Relaxed structures: Pm-3m CoGa(110) on Fm-3m Pd(110)

1 cell of CoGa(110) on 1 of Pd(110), with [001] along [1-10]; the film is strained by −2.8% and −2.8% in the plane and +2.2% along its normal. The learned potential PET-MAD placed the film on the substrate, for up to three pairs of terminations. DFT then relaxed up to 6 Å on each side of the interface, with the rest of the substrate held and the rest of the film rigid, and the same atoms of each slab alone.

The interface (6 Co, 6 Ga and 9 Pd atoms), relaxed in r2SCAN+rVV10:
21
Lattice="2.7557 0 0 0 3.8972 0 0 0 38.4" pbc="T T F"
Pd 0.008 0 7.564
Pd 1.385 1.949 8.833
Pd 0.006 0.002 10.246
Pd 1.379 1.95 11.618
Pd 0 0 12.966
Pd 1.376 1.949 14.349
Pd 2.752 0 15.71
Pd 1.373 1.949 17.098
Pd 2.751 0 18.458
Ga 2.752 1.949 20.165
Co 1.373 0 20.643
Co 1.373 1.949 22.494
Ga 2.751 0 22.564
Ga 2.752 1.949 24.539
Co 1.374 0 24.586
Ga 2.751 0 26.622
Co 1.374 1.949 26.595
Co 1.373 3.895 28.614
Ga 2.751 1.947 28.651
Co 1.373 1.949 30.568
Ga 2.75 0.001 30.916

The slab of Fm-3m Pd(110) alone (9 Pd atoms), relaxed in r2SCAN+rVV10:
9
Lattice="2.7557 0 0 0 3.8972 0 0 0 24" pbc="T T F"
Pd 0.008 0 6.592
Pd 1.385 1.949 7.861
Pd 0.006 0.002 9.274
Pd 1.379 1.95 10.646
Pd 0 0 11.994
Pd 1.378 1.948 13.369
Pd 2.754 3.895 14.74
Pd 1.371 1.946 16.156
Pd 2.746 3.894 17.408

The strained slab of Pm-3m CoGa(110) alone (6 Co and 6 Ga atoms), relaxed in r2SCAN+rVV10:
12
Lattice="2.7557 0 0 0 3.8972 0 0 0 24" pbc="T T F"
Ga 2.748 1.95 6.678
Co 1.373 0.001 7.025
Ga 2.752 3.895 8.942
Co 1.374 1.946 8.979
Co 1.373 0.001 11
Ga 2.751 1.95 10.97
Ga 2.751 0.001 13.028
Co 1.374 1.95 13.001
Co 1.373 3.897 15.02
Ga 2.751 1.948 15.057
Co 1.373 1.95 16.974
Ga 2.751 0.003 17.322
